Relaxed structures from a DFT study of these cases:
- an O vacancy with added N near the interface of amorphous HfO2 on amorphous InGa3Zn2O8
- an O vacancy near the interface of amorphous HfO2 on amorphous InGa3Zn2O8

They can include metastable forms and reference structures, such as a clean host or a free molecule. Learned potentials proposed many of the starting structures, and made any amorphous part.

A periodic cell (Ga30Hf40In10NO159Zn20, charge +2, net moment 1 μB), relaxed in r2SCAN:
260
Lattice="11 0 0 0 11 0 0 0 25.96" pbc="T T T"
Ga 0.924 4.867 0.11
O 6.257 8.607 0.221
O 0.632 1.345 0.358
O 8.043 0.261 0.592
Ga 1.818 9.36 0.577
O 4.478 0.123 0.707
O 4.495 5.797 0.771
Zn 4.318 2.198 0.859
O 0.376 8.193 0.887
O 10.077 5.949 1.012
O 3.466 8.511 0.952
In 9.777 2.559 1.172
Zn 6.347 0.863 1.377
O 1.753 5.574 1.604
O 7.157 5.796 1.669
In 9.958 9.883 1.829
Zn 6.925 7.786 1.91
O 1.202 10.363 1.999
Zn 5.624 4.581 2.075
Ga 4.536 9.717 2.116
Ga 1.131 1.291 2.2
O 2.95 2.034 2.173
O 5.943 2.588 2.164
Ga 0.454 6.79 2.26
O 8.738 8.251 2.327
O 0.544 3.173 2.423
O 10.022 0.882 2.482
In 3.425 6.735 2.53
O 8.743 3.635 2.616
Ga 8.825 5.482 2.551
O 6.152 10.544 2.739
Zn 2.52 3.858 2.756
O 5.188 7.951 2.933
O 1.697 7.84 3.141
O 4.162 4.858 3.383
O 3.463 10.142 3.547
Zn 7.375 2.695 3.597
O 10.497 5.846 3.559
Zn 3.611 1.039 3.756
Ga 1.549 9.636 3.798
Ga 0.128 4.137 3.989
O 10.408 9.613 4.03
O 1.292 0.754 4.162
O 8.064 6.116 4.194
Ga 6.765 10.548 4.439
In 9.031 7.993 4.48
In 10.149 0.772 4.601
O 1.847 4.37 4.603
O 8.024 0.93 4.821
Ga 5.426 7.812 4.789
O 3.447 6.876 4.909
O 7.067 8.812 4.876
O 10.24 2.965 5.073
O 6.574 3.543 5.069
Ga 3.461 5.032 5.223
O 3.616 2.064 5.303
Ga 7.221 5.165 5.512
O 1.668 9.291 5.64
O 5.839 6.327 5.754
O 5.828 0.254 5.858
In 1.907 1.254 6.162
Zn 5.061 2.901 6.185
Ga 2.77 7.98 6.202
O 9.746 7.875 6.43
O 4.581 8.639 6.392
O 10.853 0.309 6.595
Ga 7.438 1.071 6.706
Zn 0.041 9.27 6.711
Ga 10.419 3.404 6.851
O 4.041 4.493 6.89
Ga 4.771 10.36 7.068
O 7.975 5.146 7.216
O 10.553 5.158 7.286
O 3.075 0 7.429
O 1.025 2.671 7.387
Zn 5.677 7.165 7.449
O 6.313 2.279 7.541
O 9.068 2.282 7.547
Ga 9.131 6.598 7.611
O 8.33 10.716 7.694
O 2.032 7.397 7.763
Ga 9.904 0.614 8.213
O 7.426 7.602 8.225
Zn 0.93 5.845 8.331
O 5.83 10.406 8.542
In 7.676 3.582 8.651
O 0.421 9.791 8.666
Ga 4.195 4.633 8.822
Ga 7.456 9.393 8.817
O 4.548 6.614 8.915
Ga 2.225 10.305 8.929
Zn 1.772 2.653 9.078
Zn 5.474 1.471 9.156
O 3.78 2.824 9.168
O 10.209 6.89 9.212
Ga 2.861 7.355 9.494
O 6.023 4.592 9.599
O 2.373 5.424 9.639
O 3.489 9.142 9.59
O 1.962 0.75 9.991
O 9.902 0.99 10.033
Ga 10.722 8.677 10.016
O 7.171 2.026 10.06
O 8.94 9.328 10.099
In 6.333 6.616 10.209
O 8.86 4.151 10.418
O 6.422 8.813 10.458
O 1.345 7.821 10.618
Ga 9.558 5.858 10.675
Ga 4.865 9.84 10.714
O 4.87 0.657 10.78
O 1.111 3.116 10.797
Ga 8.293 0.914 10.999
Zn 0.484 0.444 11.144
In 3.354 1.954 11.217
O 8.158 6.855 11.191
Zn 7.196 3.464 11.511
Ga 1.843 4.762 11.458
O 3.554 3.986 11.703
O 10.965 5.311 11.704
Ga 7.949 8.798 11.669
O 0.076 9.591 11.849
O 5.07 6.667 11.874
In 10.239 3.136 12.013
O 7.684 10.665 12.197
O 4.511 9.333 12.42
O 8.325 2.095 12.483
Ga 4.737 5.041 12.531
Ga 1.135 8.029 12.501
O 10.96 1.283 12.824
O 2.111 6.31 12.837
O 2.812 0.919 12.936
O 6.267 4.137 12.978
Zn 5.699 8.024 13.202
O 1.296 3.728 13.334
O 10.591 7.402 13.423
O 7.593 8.244 13.373
Zn 10.356 10.389 13.452
Zn 3.439 10.198 13.64
O 9.71 4.175 13.829
Hf 0.242 5.51 13.879
Hf 7.4 0.797 14.06
Hf 1.546 1.937 14.078
O 2.098 8.601 14.077
O 4.308 5.217 14.382
Zn 8.921 7.45 14.514
O 5.713 2.021 14.685
Hf 3.178 6.896 14.707
O 8.906 10.664 14.712
Hf 5.767 4.009 15.032
O 4.92 7.912 14.98
O 0.525 10.783 15.043
O 6.106 10.604 15.247
O 8.446 2.126 15.323
O 1.669 5.639 15.375
O 3.017 2.419 15.489
O 3.288 10.549 15.54
O 7.351 5.051 15.625
O 10.084 5.932 15.633
O 0.381 2.201 15.739
Hf 9.151 4.061 15.82
Hf 9.931 0.839 16.067
Hf 4.585 0.972 16.074
O 7.955 7.859 16.145
Hf 1.558 9.446 16.139
Hf 6.17 8.848 16.391
O 2.696 7.647 16.609
O 10.998 8.094 16.708
O 5.414 3.973 17.038
Hf 1.826 2.98 17.131
O 10.971 4.111 17.073
Hf 0.701 6.197 17.073
O 10.126 10.374 17.467
O 5.933 1.218 17.572
O 5.499 7.183 17.571
Hf 9.141 8.482 17.712
O 9.531 1.84 17.848
O 8.459 4.267 17.757
Hf 6.863 5.612 17.795
O 3.484 1.857 17.875
O 4.942 9.714 17.899
O 7.5 9.7 17.853
O 2.145 10.05 17.911
O 2.193 4.799 18.024
Hf 3.7 8.068 18.416
O 1.037 1.767 18.565
O 8.267 6.838 18.68
Hf 5.259 2.837 18.766
Hf 10.076 3.645 18.897
O 10.787 5.753 18.93
O 1.675 7.498 19.007
Hf 6.4 10.931 19.133
Hf 10.095 0.426 19.196
Hf 2.676 0.478 19.284
O 6.141 4.718 19.46
O 10.149 8.435 19.534
O 3.848 6.41 19.641
O 6.91 2.083 19.749
Hf 1.8 5.602 19.92
O 4.621 0.931 19.981
O 8.366 10.804 20.049
O 3.28 9.398 20.103
O 0.773 10.792 20.181
O 8.916 4.546 20.326
O 9.849 2.073 20.434
O 4.148 3.445 20.397
O 0.754 3.879 20.352
Hf 9.495 6.522 20.43
Hf 0.992 8.777 20.49
O 6.13 9.728 20.831
O 2.363 1.55 21.133
Hf 4.737 5.315 21.142
Hf 7.584 3.288 21.183
O 0.411 6.815 21.3
O 8.054 7.668 21.299
Hf 0.559 2.24 21.486
Hf 8.087 9.625 21.675
O 2.667 5.639 21.771
Hf 4.186 1.991 21.941
Hf 4.412 9.056 21.854
O 10.26 9.452 21.905
O 6.628 4.904 22.008
O 5.268 7.161 21.98
O 2.288 8.492 22.184
O 6.199 2.158 22.438
O 4.296 10.964 22.55
O 9.125 5.765 22.602
O 8.657 2.786 22.871
O 4.231 3.968 22.876
Hf 7.194 6.684 22.907
O 0.494 3.424 23.107
Hf 1.626 6.832 23.072
O 0.423 0.902 23.236
O 6.946 8.773 23.286
O 8.623 10.708 23.409
Hf 10.604 10.143 23.694
Hf 9.71 4.281 23.78
O 3.187 1.698 24.026
O 0.324 8.257 24.036
O 4.324 8.934 24.063
Hf 7.018 2.285 24.277
O 0.272 5.831 24.538
O 5.78 6.034 24.493
O 3.088 6.435 24.466
Hf 3.97 10.878 24.575
O 6.177 0.375 24.682
Hf 1.286 2.139 24.659
Hf 4.13 4.571 24.711
O 8.269 6.977 24.778
Hf 7.438 9.786 24.919
O 8.039 3.986 24.972
O 2.032 10.33 25.021
O 5.384 3.068 25.376
Hf 10.108 7.378 25.407
Hf 4.636 7.497 25.423
O 10.7 3.551 25.529
O 2.379 3.809 25.455
O 9.474 9.438 25.506
Zn 7.271 5.539 25.754
N 8.336 1.452 25.93

A periodic cell (Ga30Hf40In10NO159Zn20, charge +4, net moment 1 μB), relaxed in r2SCAN:
260
Lattice="11 0 0 0 11 0 0 0 25.96" pbc="T T T"
N 8.447 1.259 0.031
Ga 1.195 4.814 0.018
O 0.728 1.315 0.427
O 5.977 8.777 0.403
Ga 1.682 9.299 0.489
O 4.224 0.017 0.657
O 8.012 0.294 0.697
Zn 4.084 2.42 0.792
O 4.4 5.742 0.795
O 0.244 8.118 0.752
O 9.745 6.02 0.924
O 3.265 8.388 0.909
Zn 5.996 0.832 1.153
In 9.95 2.556 1.307
O 1.63 5.616 1.541
O 7.061 5.762 1.67
In 9.961 9.804 1.829
Zn 6.85 7.719 1.874
O 5.828 2.6 2.035
Ga 4.449 9.559 2.007
O 1.143 10.274 1.965
Zn 5.527 4.589 2.063
Ga 0.294 6.759 2.119
Ga 1.288 1.205 2.247
O 3.076 1.853 2.303
O 8.578 8.349 2.37
O 9.883 0.802 2.454
O 0.651 3.041 2.523
O 8.638 3.559 2.527
Ga 8.741 5.404 2.536
In 3.247 6.608 2.557
O 5.804 10.813 2.847
O 5.092 7.868 2.875
O 1.511 7.742 3.139
O 10.448 5.726 3.436
Zn 7.231 2.66 3.477
O 4.183 4.852 3.513
O 3.385 9.918 3.511
Zn 2.941 3.281 3.578
Zn 4.028 0.715 3.722
Ga 1.482 9.532 3.778
Ga 0.279 4.151 3.965
O 1.23 0.65 4.134
O 10.37 9.564 4.051
O 8.028 6.084 4.185
Ga 6.728 10.553 4.41
In 10.107 0.781 4.54
In 8.942 7.988 4.458
Ga 5.302 7.818 4.735
O 7.982 0.912 4.802
O 1.906 4.412 4.81
O 6.951 8.804 4.814
O 3.379 6.99 4.899
O 10.303 2.97 5.017
O 6.546 3.474 5.048
O 3.616 1.993 5.104
Ga 3.564 5.207 5.347
Ga 7.146 5.13 5.467
O 5.713 6.28 5.687
O 1.635 9.352 5.666
O 5.796 0.249 5.872
In 1.894 1.126 6.067
Zn 5.006 2.849 6.152
Ga 2.737 8.061 6.243
O 9.695 7.837 6.399
O 4.57 8.635 6.439
O 10.775 0.29 6.555
Zn 10.944 9.275 6.636
Ga 7.432 1.111 6.665
Ga 10.462 3.351 6.793
O 4.067 4.442 6.941
Ga 4.782 10.35 7.103
O 7.896 5.163 7.181
O 1.053 2.566 7.334
O 10.512 5.08 7.346
O 3.092 0.029 7.425
Zn 5.685 7.136 7.405
O 6.273 2.278 7.543
O 9.039 2.281 7.489
Ga 9.124 6.553 7.581
O 8.269 10.727 7.686
O 2.041 7.349 7.761
Ga 9.867 0.612 8.174
O 7.405 7.598 8.211
Zn 0.93 5.81 8.312
In 7.693 3.593 8.617
O 0.423 9.77 8.619
O 5.783 10.424 8.632
Ga 7.478 9.385 8.801
Ga 4.215 4.621 8.866
O 4.576 6.6 8.914
Ga 2.206 10.295 8.896
Zn 1.776 2.595 9.031
Zn 5.463 1.529 9.176
O 3.812 2.791 9.194
O 10.208 6.875 9.186
Ga 2.873 7.335 9.479
O 2.394 5.408 9.627
O 3.484 9.134 9.556
O 6.052 4.579 9.652
O 1.977 0.721 9.989
O 9.897 0.999 9.992
O 7.167 2.024 10.039
Ga 10.745 8.652 9.966
O 8.973 9.32 10.055
In 6.36 6.628 10.19
O 8.872 4.146 10.393
O 6.465 8.815 10.451
O 1.353 7.811 10.605
Ga 4.915 9.872 10.56
Ga 9.579 5.85 10.656
O 4.89 0.697 10.812
O 1.189 3.094 10.775
Ga 8.31 0.937 10.991
Zn 0.466 0.423 11.102
In 3.307 1.981 11.236
O 8.186 6.861 11.192
Ga 1.87 4.761 11.447
Zn 7.19 3.51 11.475
Ga 8.012 8.817 11.633
O 3.603 4.026 11.687
O 10.982 5.283 11.688
O 0.067 9.584 11.848
O 5.07 6.731 11.862
In 10.255 3.153 12.019
O 7.77 10.667 12.198
O 4.607 9.463 12.349
O 8.311 2.131 12.465
Ga 4.758 5.092 12.541
Ga 1.131 8.037 12.487
O 10.961 1.293 12.777
O 2.13 6.32 12.834
O 2.819 0.924 12.944
O 6.314 4.218 12.967
Zn 5.715 8.088 13.131
O 1.315 3.715 13.307
O 7.604 8.247 13.334
O 10.602 7.378 13.407
Zn 10.371 10.434 13.443
Zn 3.459 10.211 13.606
O 9.732 4.186 13.858
Hf 0.279 5.497 13.879
O 2.128 8.635 14.036
Hf 7.427 0.841 14.066
Hf 1.529 1.919 14.091
O 4.363 5.257 14.397
Zn 8.96 7.45 14.492
O 5.726 2.071 14.686
Hf 3.201 6.918 14.696
O 8.944 10.71 14.723
O 4.94 7.978 14.906
Hf 5.853 4.056 15.015
O 0.588 10.896 15.035
O 6.13 10.646 15.213
O 8.436 2.165 15.342
O 1.714 5.636 15.369
O 2.985 2.392 15.499
O 3.347 10.552 15.512
O 0.311 2.332 15.702
O 7.43 5.082 15.651
O 10.146 5.94 15.651
Hf 9.235 4.068 15.872
Hf 9.948 0.906 16.078
Hf 4.604 1.009 16.072
O 7.989 7.927 16.083
Hf 1.605 9.506 16.117
Hf 6.188 8.893 16.355
O 2.716 7.677 16.589
O 0.039 8.15 16.65
O 5.477 4.039 17.037
Hf 1.847 3.025 17.139
O 0.015 4.147 17.144
Hf 0.763 6.251 17.055
O 5.521 7.224 17.519
O 10.198 10.442 17.462
O 5.972 1.261 17.564
Hf 9.184 8.587 17.615
O 8.507 4.355 17.83
Hf 6.861 5.645 17.763
O 7.547 9.79 17.773
O 3.535 1.908 17.879
O 9.554 1.902 17.872
O 4.983 9.754 17.874
O 2.223 10.07 17.888
O 2.25 4.848 18.02
Hf 3.723 8.123 18.412
O 1.079 1.772 18.531
O 8.266 6.962 18.624
Hf 5.32 2.875 18.76
O 10.833 5.806 18.9
Hf 10.101 3.706 18.956
O 1.702 7.55 19.008
Hf 6.439 10.952 19.111
Hf 10.123 0.47 19.215
Hf 2.713 0.509 19.268
O 6.186 4.786 19.473
O 10.171 8.531 19.471
O 3.894 6.468 19.645
O 6.958 2.159 19.779
Hf 1.835 5.646 19.91
O 4.672 0.941 19.987
O 8.383 10.833 20.049
O 3.31 9.43 20.112
O 0.821 10.819 20.148
Hf 9.514 6.681 20.227
O 0.805 3.907 20.339
O 4.197 3.451 20.373
O 9.89 2.124 20.463
O 9.032 4.68 20.516
Hf 1.04 8.826 20.515
O 6.173 9.649 20.729
O 2.393 1.561 21.138
Hf 4.787 5.321 21.109
Hf 7.643 3.352 21.234
O 0.385 6.843 21.29
Hf 0.606 2.297 21.522
O 8.24 7.614 21.525
O 2.687 5.651 21.749
Hf 8.105 9.635 21.671
Hf 4.234 1.958 21.911
Hf 4.473 9.05 21.86
O 10.279 9.544 21.866
O 5.26 7.132 22.028
O 6.71 4.974 22.06
O 2.305 8.495 22.183
O 6.254 2.179 22.469
O 4.421 10.938 22.567
O 4.263 3.942 22.81
O 8.689 2.834 22.927
Hf 7.102 6.78 23.036
Hf 1.61 6.818 23.052
O 0.368 0.92 23.238
O 0.58 3.425 23.176
O 6.751 8.898 23.191
O 8.572 10.647 23.435
O 9.036 5.952 23.58
Hf 10.609 10.124 23.708
O 0.224 8.192 23.946
O 3.184 1.622 23.966
Hf 9.771 4.183 23.994
O 4.242 8.862 24.085
Hf 7.019 2.206 24.299
O 3.092 6.35 24.446
Hf 4.208 4.554 24.627
O 0.399 5.776 24.587
O 5.804 5.994 24.582
Hf 3.902 10.8 24.572
Hf 1.326 2.027 24.671
O 6.173 0.368 24.879
Hf 7.426 9.598 24.943
O 1.878 10.3 24.918
O 7.889 7.524 25.011
O 8.101 3.786 25.193
Hf 9.926 7.274 25.24
O 5.401 3.032 25.291
O 2.58 3.629 25.54
Hf 4.527 7.453 25.505
O 9.476 9.491 25.506
O 10.835 3.513 25.629
Zn 7.331 5.433 25.781

A periodic cell (Ga30Hf40In10NO159Zn20, charge +2, net moment 1 μB), relaxed in r2SCAN:
260
Lattice="11 0 0 0 11 0 0 0 25.96" pbc="T T T"
N 8.346 1.309 0.01
Ga 1.147 4.779 0.055
O 0.701 1.272 0.365
O 5.973 8.785 0.413
Ga 1.678 9.303 0.487
O 4.339 0.09 0.659
O 7.96 0.15 0.657
O 0.269 8.089 0.733
Zn 4.174 2.227 0.82
O 4.398 5.739 0.789
O 9.735 6.011 0.907
O 3.285 8.414 0.901
In 9.786 2.502 1.2
Zn 6.196 0.81 1.274
O 1.628 5.615 1.548
O 7.049 5.764 1.676
In 9.893 9.86 1.775
Zn 6.85 7.724 1.872
O 1.098 10.273 1.95
Ga 4.471 9.575 1.994
O 5.828 2.579 2.104
Zn 5.524 4.567 2.06
Ga 0.295 6.771 2.115
Ga 1.174 1.228 2.216
O 3.002 1.845 2.276
O 0.559 3.063 2.417
O 8.585 8.347 2.353
O 9.944 0.826 2.468
Ga 8.735 5.414 2.533
In 3.249 6.62 2.548
O 8.64 3.574 2.554
O 5.092 7.871 2.884
O 5.785 10.796 2.899
O 1.513 7.75 3.133
O 10.439 5.746 3.428
Zn 7.255 2.68 3.522
Zn 2.927 3.285 3.518
O 4.167 4.853 3.5
O 3.359 9.923 3.471
Zn 3.968 0.72 3.704
Ga 1.457 9.547 3.755
Ga 0.233 4.124 3.89
O 10.35 9.581 4.043
O 1.222 0.672 4.13
O 8.027 6.104 4.183
In 8.953 7.999 4.449
Ga 6.72 10.554 4.446
In 10.103 0.778 4.555
O 1.865 4.384 4.75
Ga 5.307 7.818 4.738
O 7.978 0.919 4.816
O 6.96 8.805 4.826
O 3.366 6.97 4.9
O 10.291 2.974 5.007
O 6.534 3.517 5.05
O 3.616 2.015 5.086
Ga 3.501 5.18 5.322
Ga 7.149 5.16 5.477
O 1.619 9.342 5.643
O 5.729 6.309 5.708
O 5.785 0.263 5.882
In 1.894 1.166 6.058
Zn 5.009 2.862 6.145
Ga 2.722 8.058 6.228
O 9.694 7.853 6.399
O 4.551 8.647 6.414
O 10.791 0.305 6.565
Zn 10.946 9.288 6.647
Ga 7.424 1.105 6.689
Ga 10.462 3.38 6.779
O 4.037 4.452 6.916
Ga 4.769 10.352 7.108
O 7.909 5.176 7.183
O 1.055 2.604 7.322
O 10.515 5.106 7.339
O 3.075 0.034 7.407
Zn 5.678 7.171 7.416
O 6.282 2.298 7.527
O 9.057 2.299 7.495
Ga 9.116 6.578 7.59
O 8.29 10.735 7.693
O 2.028 7.366 7.758
Ga 9.876 0.633 8.182
O 7.405 7.613 8.223
Zn 0.914 5.833 8.335
In 7.687 3.599 8.615
O 0.412 9.782 8.629
O 5.808 10.409 8.59
Ga 4.206 4.636 8.846
Ga 7.455 9.402 8.821
O 4.558 6.612 8.903
Ga 2.2 10.314 8.894
Zn 1.766 2.638 9.031
Zn 5.47 1.508 9.165
O 3.777 2.832 9.178
O 10.202 6.898 9.192
Ga 2.862 7.359 9.482
O 3.481 9.152 9.537
O 6.04 4.593 9.624
O 2.377 5.436 9.643
O 1.958 0.748 9.973
O 9.899 1.003 10.004
O 7.184 2.043 10.034
Ga 10.727 8.679 9.989
O 8.95 9.336 10.088
In 6.344 6.634 10.198
O 8.868 4.168 10.395
O 6.43 8.828 10.468
O 1.342 7.834 10.612
Ga 9.565 5.872 10.663
Ga 4.863 9.867 10.661
O 4.869 0.684 10.791
O 1.127 3.122 10.765
Ga 8.302 0.947 10.991
Zn 0.471 0.452 11.116
In 3.329 1.968 11.207
O 8.17 6.871 11.191
Ga 1.851 4.763 11.449
Zn 7.191 3.502 11.468
O 3.567 3.998 11.709
O 10.969 5.317 11.701
Ga 7.963 8.823 11.662
O 5.076 6.669 11.862
O 0.081 9.605 11.86
In 10.242 3.169 12.015
O 7.724 10.694 12.201
O 4.468 9.328 12.358
O 8.324 2.137 12.473
Ga 4.752 5.049 12.537
Ga 1.14 8.049 12.498
O 10.956 1.306 12.794
O 2.124 6.331 12.84
O 2.801 0.94 12.932
O 6.304 4.169 12.973
Zn 5.686 8.057 13.157
O 1.302 3.735 13.307
O 10.599 7.401 13.424
O 7.579 8.276 13.359
Zn 10.381 10.44 13.452
Zn 3.462 10.228 13.605
O 9.724 4.202 13.862
Hf 0.27 5.517 13.885
Hf 7.428 0.838 14.062
Hf 1.529 1.94 14.081
O 2.101 8.623 14.083
O 4.361 5.238 14.4
Zn 8.93 7.473 14.463
O 5.724 2.061 14.699
Hf 3.204 6.912 14.698
O 8.948 10.714 14.723
Hf 5.855 4.048 15.02
O 4.939 7.947 14.956
O 0.59 10.897 15.05
O 6.136 10.641 15.222
O 8.44 2.166 15.348
O 1.717 5.628 15.37
O 2.983 2.385 15.506
O 3.35 10.553 15.511
O 0.305 2.34 15.696
O 7.432 5.074 15.655
O 10.159 5.934 15.67
Hf 9.245 4.067 15.875
Hf 9.953 0.906 16.08
Hf 4.613 0.996 16.083
O 7.997 7.906 16.097
Hf 1.61 9.496 16.112
Hf 6.198 8.884 16.354
O 2.717 7.655 16.603
O 0.05 8.143 16.664
O 5.483 4.033 17.046
Hf 1.851 3.013 17.144
Hf 0.777 6.245 17.06
O 0.025 4.133 17.16
O 10.2 10.433 17.46
O 5.99 1.258 17.566
O 5.536 7.224 17.55
Hf 9.193 8.572 17.621
O 8.513 4.349 17.833
Hf 6.867 5.64 17.771
O 7.559 9.779 17.779
O 3.548 1.905 17.886
O 9.562 1.892 17.879
O 4.991 9.756 17.865
O 2.247 10.05 17.888
O 2.265 4.838 18.021
Hf 3.732 8.12 18.415
O 1.092 1.734 18.513
O 8.276 6.949 18.635
Hf 5.333 2.866 18.77
O 10.84 5.799 18.901
Hf 10.1 3.696 18.965
O 1.711 7.54 19.015
Hf 6.461 10.952 19.116
Hf 10.147 0.455 19.214
Hf 2.74 0.49 19.271
O 6.193 4.782 19.479
O 10.181 8.518 19.475
O 3.899 6.462 19.659
O 6.983 2.158 19.77
Hf 1.847 5.637 19.912
O 4.698 0.936 19.98
O 3.33 9.425 20.111
O 0.846 10.805 20.148
O 8.405 10.827 20.051
Hf 9.526 6.664 20.238
O 0.822 3.89 20.313
O 4.225 3.443 20.397
O 9.916 2.106 20.46
O 9.044 4.665 20.529
Hf 1.049 8.811 20.527
O 6.19 9.642 20.722
O 2.42 1.563 21.119
Hf 4.795 5.315 21.135
Hf 7.631 3.342 21.255
O 0.398 6.82 21.292
Hf 0.63 2.283 21.514
O 8.252 7.604 21.522
Hf 8.125 9.621 21.675
O 2.694 5.619 21.752
Hf 4.255 1.964 21.936
Hf 4.492 9.041 21.86
O 10.317 9.521 21.858
O 5.271 7.126 22.034
O 6.721 4.978 22.067
O 2.329 8.463 22.173
O 6.266 2.161 22.454
O 4.399 10.931 22.539
O 8.692 2.828 22.93
O 4.288 3.951 22.851
O 0.575 3.425 23.147
Hf 1.63 6.792 23.065
Hf 7.111 6.797 23.054
O 0.413 0.908 23.21
O 6.771 8.902 23.182
O 8.624 10.621 23.42
O 9.048 5.971 23.574
Hf 10.655 10.116 23.702
O 0.259 8.178 23.931
O 3.213 1.622 23.966
Hf 9.774 4.189 23.977
O 4.269 8.861 24.073
Hf 7.034 2.192 24.337
O 3.118 6.355 24.437
O 0.408 5.766 24.593
O 5.82 6 24.593
Hf 3.971 10.808 24.56
O 6.152 0.327 24.733
Hf 1.337 2.035 24.663
Hf 4.209 4.533 24.689
O 1.93 10.283 24.918
O 7.904 7.549 25.023
Hf 7.465 9.651 24.959
O 8.109 3.818 25.185
Hf 9.946 7.278 25.231
O 5.406 3.006 25.342
O 2.538 3.645 25.503
Hf 4.542 7.459 25.495
O 9.542 9.48 25.482
O 10.816 3.492 25.602
Zn 7.366 5.47 25.785
